Relaxed crystal structures

CaBiGaB2O7 (Cmm2), relaxed in r2SCAN:
{"group": "Cmm2", "cell": {"a": 10.483, "b": 10.482, "c": 4.794}, "sites": [["Ca", "4e", 0, 0.1622, 0], ["Bi", "4d", 0.3326, 0, 0.0084], ["Ga", "4c", 0.25, 0.25, 0.5054], ["B", "4d", 0.1311, 0, 0.4488], ["B", "4e", 0, 0.3646, 0.5611], ["O", "2a", 0, 0, 0.3476], ["O", "2b", 0, 0.5, 0.6568], ["O", "4d", 0.1448, 0, 0.7445], ["O", "4e", 0, 0.3501, 0.2695], ["O", "8f", 0.1146, 0.3068, 0.7131], ["O", "8f", 0.1923, 0.1141, 0.2986]]}

CaBiFeB2O7 (Cmm2), relaxed in r2SCAN:
{"group": "Cmm2", "cell": {"a": 10.565, "b": 10.615, "c": 4.77}, "sites": [["Ca", "4e", 0, 0.1632, 0], ["Bi", "4d", 0.3314, 0, 0.0063], ["Fe", "4c", 0.25, 0.25, 0.5035], ["B", "4d", 0.1303, 0, 0.445], ["B", "4e", 0, 0.3663, 0.5627], ["O", "2a", 0, 0, 0.3442], ["O", "2b", 0, 0.5, 0.6588], ["O", "4d", 0.1445, 0, 0.7425], ["O", "4e", 0, 0.3513, 0.2698], ["O", "8f", 0.1136, 0.3095, 0.7143], ["O", "8f", 0.1907, 0.1125, 0.2958]]}

CaTc(BO3)2 (R-3), relaxed in r2SCAN:
{"group": "R-3", "cell": {"a": 4.838, "c": 15.882}, "sites": [["Ca", "3a", 0, 0, 0], ["Tc", "3b", 0, 0, 0.5], ["B", "6c", 0, 0, 0.2383], ["O", "18f", 0.265, -0.035, 0.241]]}

K2Tc(BO3)2 (R-3m), relaxed in r2SCAN:
{"group": "R-3m", "cell": {"a": 5.183, "c": 17.188}, "sites": [["Tc", "3a", 0, 0, 0], ["K", "6c", 0, 0, 0.2088], ["B", "6c", 0, 0, 0.6008], ["O", "18h", 0.1801, -0.1801, 0.0695]]}

RbOs(BO3)2 (R-3), relaxed in r2SCAN:
{"group": "R-3", "cell": {"a": 4.92, "c": 18.974}, "sites": [["Rb", "3a", 0, 0, 0], ["Os", "3b", 0, 0, 0.5], ["B", "6c", 0, 0, 0.2219], ["O", "18f", 0.2408, -0.0646, 0.2256]]}

LiBa4OsO4(BO3)2 (I-42m), relaxed in r2SCAN:
{"group": "I-42m", "cell": {"a": 5.818, "c": 14.942}, "sites": [["Os", "2a", 0, 0, 0], ["Li", "2b", 0, 0, 0.5], ["Ba", "8h", 0, 0.5, 0.1277], ["B", "4e", 0, 0, 0.2292], ["O", "4e", 0, 0, 0.1326], ["O", "8i", 0.2403, 0.2403, 0.0012], ["O", "8i", 0.148, 0.148, 0.2687]]}

K3OsTa2O6(BO3)2 (Ima2), relaxed in r2SCAN:
{"group": "Ima2", "cell": {"a": 7.759, "b": 15.158, "c": 8.748}, "sites": [["Os", "4b", 0.25, 0.124, 0.8764], ["Ta", "4b", 0.25, 0.8785, 0.8769], ["Ta", "4b", 0.25, 0.0011, 0.2461], ["K", "4a", 0, 0, 0.5968], ["K", "8c", 0.0003, 0.2977, 0.7022], ["B", "4b", 0.25, 0.1683, 0.5027], ["B", "4b", 0.25, 0.833, 0.4991], ["O", "4b", 0.25, 0.0029, 0.819], ["O", "4b", 0.25, 0.0915, 0.0882], ["O", "4b", 0.25, 0.9102, 0.0914], ["O", "4a", 0, 0, 0.2649], ["O", "8c", 0.0016, 0.1275, 0.8717], ["O", "4b", 0.25, 0.0937, 0.4149], ["O", "4b", 0.25, 0.9058, 0.4081], ["O", "4b", 0.25, 0.1643, 0.6587], ["O", "4b", 0.25, 0.8429, 0.6544], ["O", "4b", 0.25, 0.2518, 0.9304], ["O", "4b", 0.25, 0.7494, 0.9361]]}

K3OsNb2O6(BO3)2 (Ima2), relaxed in r2SCAN:
{"group": "Ima2", "cell": {"a": 7.75, "b": 15.184, "c": 8.761}, "sites": [["Os", "4b", 0.25, 0.124, 0.876], ["Nb", "4b", 0.25, 0.8788, 0.8758], ["Nb", "4b", 0.25, 0.0013, 0.245], ["K", "4a", 0, 0, 0.5949], ["K", "8c", -0.0009, 0.298, 0.7026], ["B", "4b", 0.25, 0.1686, 0.503], ["B", "4b", 0.25, 0.8329, 0.4982], ["O", "4b", 0.25, 0.0033, 0.8191], ["O", "4b", 0.25, 0.0912, 0.0871], ["O", "4b", 0.25, 0.9113, 0.0901], ["O", "4a", 0, 0, 0.2652], ["O", "8c", 0.0018, 0.1271, 0.8714], ["O", "4b", 0.25, 0.0945, 0.4152], ["O", "4b", 0.25, 0.9052, 0.4066], ["O", "4b", 0.25, 0.1648, 0.659], ["O", "4b", 0.25, 0.8434, 0.6532], ["O", "4b", 0.25, 0.2512, 0.9313], ["O", "4b", 0.25, 0.7497, 0.9365]]}

K3OsNb2O6(BO3)2 (Ima2), relaxed in HSE06:
{"group": "Ima2", "cell": {"a": 7.73, "b": 15.144, "c": 8.738}, "sites": [["Os", "4b", 0.25, 0.124, 0.8761], ["Nb", "4b", 0.25, 0.8791, 0.8758], ["Nb", "4b", 0.25, 0.0013, 0.2445], ["K", "4a", 0, 0, 0.5947], ["K", "8c", -0.0009, 0.298, 0.7027], ["B", "4b", 0.25, 0.1686, 0.503], ["B", "4b", 0.25, 0.8328, 0.4982], ["O", "4b", 0.25, 0.0032, 0.8194], ["O", "4b", 0.25, 0.0908, 0.087], ["O", "4b", 0.25, 0.9119, 0.0895], ["O", "4a", 0, 0, 0.2645], ["O", "8c", 0.0013, 0.1271, 0.8716], ["O", "4b", 0.25, 0.0947, 0.4142], ["O", "4b", 0.25, 0.9049, 0.4056], ["O", "4b", 0.25, 0.164, 0.6592], ["O", "4b", 0.25, 0.8439, 0.6534], ["O", "4b", 0.25, 0.2508, 0.9324], ["O", "4b", 0.25, 0.7501, 0.9374]]}

Ba3Ti2ReO6(BO3)2 (Ima2), relaxed in r2SCAN:
{"group": "Ima2", "cell": {"a": 7.748, "b": 15.281, "c": 8.78}, "sites": [["Re", "4b", 0.25, 0.1231, 0.878], ["Ti", "4b", 0.25, 0.884, 0.8791], ["Ti", "4b", 0.25, 0.0003, 0.234], ["Ba", "4a", 0, 0, 0.5954], ["Ba", "8c", -0.007, 0.3029, 0.7007], ["B", "4b", 0.25, 0.1665, 0.501], ["B", "4b", 0.25, 0.8325, 0.5006], ["O", "4b", 0.25, 0.0013, 0.812], ["O", "4b", 0.25, 0.0947, 0.0968], ["O", "4b", 0.25, 0.91, 0.093], ["O", "4a", 0, 0, 0.2652], ["O", "8c", -0.0039, 0.1295, 0.871], ["O", "4b", 0.25, 0.0894, 0.4245], ["O", "4b", 0.25, 0.9055, 0.4106], ["O", "4b", 0.25, 0.1697, 0.6568], ["O", "4b", 0.25, 0.8406, 0.6556], ["O", "4b", 0.25, 0.2564, 0.9215], ["O", "4b", 0.25, 0.7488, 0.9361]]}

K3RuNb2O6(BO3)2 (Ima2), relaxed in r2SCAN:
{"group": "Ima2", "cell": {"a": 7.734, "b": 15.168, "c": 8.759}, "sites": [["Ru", "4b", 0.25, 0.1233, 0.876], ["Nb", "4b", 0.25, 0.8786, 0.8765], ["Nb", "4b", 0.25, 0.0016, 0.245], ["K", "4a", 0, 0, 0.5961], ["K", "8c", 0.0017, 0.297, 0.7019], ["B", "4b", 0.25, 0.1689, 0.5026], ["B", "4b", 0.25, 0.8331, 0.4982], ["O", "4b", 0.25, 0.0034, 0.8193], ["O", "4b", 0.25, 0.0908, 0.086], ["O", "4b", 0.25, 0.911, 0.0898], ["O", "4a", 0, 0, 0.2652], ["O", "8c", 0.0022, 0.127, 0.8711], ["O", "4b", 0.25, 0.0951, 0.4128], ["O", "4b", 0.25, 0.9056, 0.4067], ["O", "4b", 0.25, 0.1636, 0.6582], ["O", "4b", 0.25, 0.8436, 0.6532], ["O", "4b", 0.25, 0.2507, 0.9319], ["O", "4b", 0.25, 0.7495, 0.9362]]}

K6Os3Nb3O12(BO3)4 (C2/m), relaxed in r2SCAN:
{"group": "C2/m", "cell": {"a": 17.039, "b": 7.816, "c": 7.779, "beta": 99.42}, "sites": [["Os", "2a", 0, 0, 0], ["Nb", "2b", 0, 0.5, 0], ["Nb", "4i", 0.1836, 0, 0.7631], ["Os", "4i", 0.3144, 0, 0.2315], ["K", "8j", 0.1583, 0.2503, 0.0962], ["K", "4h", 0, 0.2517, 0.5], ["B", "4i", 0.137, 0, 0.3574], ["B", "4i", 0.6382, 0, 0.368], ["O", "4i", 0.089, 0, 0.873], ["O", "4i", 0.5911, 0, 0.871], ["O", "4i", 0.2511, 0, 0.0005], ["O", "4i", 0.071, 0, 0.2261], ["O", "4i", 0.5744, 0, 0.2315], ["O", "4i", 0.2122, 0, 0.3226], ["O", "4i", 0.7133, 0, 0.3315], ["O", "4i", 0.12, 0, 0.523], ["O", "4i", 0.6195, 0, 0.5327], ["O", "4g", 0, 0.2482, 0], ["O", "8j", 0.1852, 0.2522, 0.7629]]}

K3OsNb2O6(BO3)2 (Amm2), relaxed in r2SCAN:
{"group": "Amm2", "cell": {"a": 3.855, "b": 15.218, "c": 8.77}, "sites": [["K", "2a", 0, 0, 0], ["K", "4d", 0, 0.2027, 0.3917], ["Os", "2b", 0.5, 0, 0.3481], ["Nb", "4e", 0.5, 0.1231, 0.7149], ["B", "4e", 0.5, 0.1643, 0.0951], ["O", "2a", 0, 0, 0.3424], ["O", "2b", 0.5, 0, 0.7719], ["O", "4d", 0, 0.1345, 0.7219], ["O", "4e", 0.5, 0.0892, 0.502], ["O", "4e", 0.5, 0.09, 0.1828], ["O", "4e", 0.5, 0.1555, 0.9399], ["O", "4e", 0.5, 0.2459, 0.1588]]}

K3OsNb2O6(BO3)2 (Pmm2), relaxed in r2SCAN:
{"group": "Pmm2", "cell": {"a": 3.861, "b": 15.171, "c": 8.783}, "sites": [["K", "1a", 0, 0, 0], ["K", "1b", 0, 0.5, 0.5034], ["K", "2g", 0, 0.2006, 0.3925], ["K", "2g", 0, 0.7047, 0.8939], ["Nb", "1c", 0.5, 0, 0.3536], ["Nb", "1d", 0.5, 0.5, 0.8494], ["Os", "2h", 0.5, 0.1209, 0.719], ["Nb", "2h", 0.5, 0.6238, 0.2207], ["B", "2h", 0.5, 0.1655, 0.0927], ["B", "2h", 0.5, 0.6706, 0.5987], ["O", "1a", 0, 0, 0.3337], ["O", "1b", 0, 0.5, 0.8289], ["O", "1c", 0.5, 0, 0.7734], ["O", "1d", 0.5, 0.5, 0.2798], ["O", "2g", 0, 0.1248, 0.7217], ["O", "2g", 0, 0.6328, 0.2334], ["O", "2h", 0.5, 0.0915, 0.5065], ["O", "2h", 0.5, 0.589, 0.0084], ["O", "2h", 0.5, 0.0938, 0.1855], ["O", "2h", 0.5, 0.5964, 0.6875], ["O", "2h", 0.5, 0.1573, 0.9378], ["O", "2h", 0.5, 0.6633, 0.4443], ["O", "2h", 0.5, 0.2483, 0.1547], ["O", "2h", 0.5, 0.751, 0.6699]]}
